Relaxed surfaces of AlCaCu2 (R-3m)

Miller indices refer to the conventional cell with roughly a = 4.2 Å, c = 15.0 Å. A slab's termination, or an adsorbate's site, needn't be the most stable one. Unless it was free, the lattice is the bulk crystal's, which may come from another functional.

A (0001) slab (3 Al, 3 Ca and 6 Cu atoms), relaxed in r2SCAN with the first 4 atoms held:
12
Lattice="4.2211 0 0 -2.1105 3.6555 0 0 0 27.8649" pbc="T T F"
Ca 0 2.437 12.504
Cu 2.111 1.219 14.642
Al 0 0 15.001
Cu 0 2.437 15.361
Ca 0 0 7.71
Cu 0 2.437 9.599
Al 2.111 1.219 10.025
Cu 0 0 10.469
Ca 2.111 1.219 17.496
Cu 0 0 19.787
Al 0 2.437 19.973
Cu 2.111 1.219 20.212

A (10-14) slab (6 Al, 6 Ca and 12 Cu atoms), relaxed in r2SCAN:
24
Lattice="4.2211 0 0 0 6.9785 0 0 0 29.3432" pbc="T T F"
Cu 0 3.283 7.809
Ca 2.111 1.007 8.179
Al 2.111 4.359 8.193
Cu 0 5.579 8.74
Cu 2.111 5.885 10.105
Al 0 0.031 10.732
Ca 0 3.491 10.76
Cu 2.111 1.104 11.369
Cu 0 1.439 12.75
Al 2.111 2.544 13.368
Ca 2.111 6.037 13.352
Cu 0 3.655 13.983
Cu 2.111 4.005 15.36
Ca 0 1.623 15.991
Al 0 5.116 15.975
Cu 2.111 6.22 16.593
Cu 0 6.556 17.975
Al 2.111 0.65 18.611
Ca 2.111 4.169 18.583
Cu 0 1.775 19.238
Cu 2.111 2.081 20.603
Al 0 3.3 21.151
Ca 0 6.652 21.164
Cu 2.111 4.377 21.534

A (10-17) slab (14 Al, 14 Ca and 28 Cu atoms), relaxed in r2SCAN:
56
Lattice="4.2211 0 0 0 19.7684 0 0 0 27.9495" pbc="T T F"
Ca 0 3.576 7.732
Al 0 0.34 8.541
Cu 0 9.028 8.461
Cu 2.111 18.979 8.452
Al 2.111 10.17 8.58
Cu 2.111 1.667 8.748
Cu 0 11.463 8.812
Ca 2.111 6.964 9.396
Ca 0 16.903 9.399
Cu 2.111 12.33 9.738
Cu 0 2.26 10.113
Al 0 13.486 10.225
Al 2.111 3.584 10.289
Cu 0 4.818 10.537
Cu 2.111 14.696 10.559
Ca 2.111 0.175 11.246
Ca 0 10.103 11.237
Cu 2.111 5.504 11.83
Cu 0 15.375 11.789
Al 0 6.745 12.1
Al 2.111 16.6 12.12
Cu 2.111 7.964 12.439
Cu 0 17.819 12.47
Ca 2.111 13.233 13.027
Ca 0 3.4 13.053
Cu 0 8.636 13.699
Cu 2.111 18.508 13.694
Al 0 0 13.975
Al 2.111 9.884 13.975
Cu 2.111 1.26 14.255
Cu 0 11.132 14.251
Ca 2.111 6.536 14.923
Ca 0 16.368 14.896
Cu 0 1.949 15.479
Cu 2.111 11.804 15.511
Al 2.111 3.169 15.83
Al 0 13.023 15.849
Cu 2.111 14.264 16.119
Cu 0 4.393 16.16
Ca 0 9.665 16.713
Ca 2.111 19.594 16.703
Cu 2.111 5.072 17.391
Cu 0 14.95 17.412
Al 0 6.282 17.725
Al 2.111 16.184 17.66
Cu 0 17.509 17.837
Cu 2.111 7.439 18.212
Ca 0 2.866 18.551
Ca 2.111 12.804 18.554
Cu 0 8.305 19.137
Cu 2.111 18.101 19.202
Al 2.111 9.599 19.369
Al 0 19.428 19.409
Cu 2.111 0.79 19.498
Cu 0 10.741 19.489
Ca 0 16.193 20.217
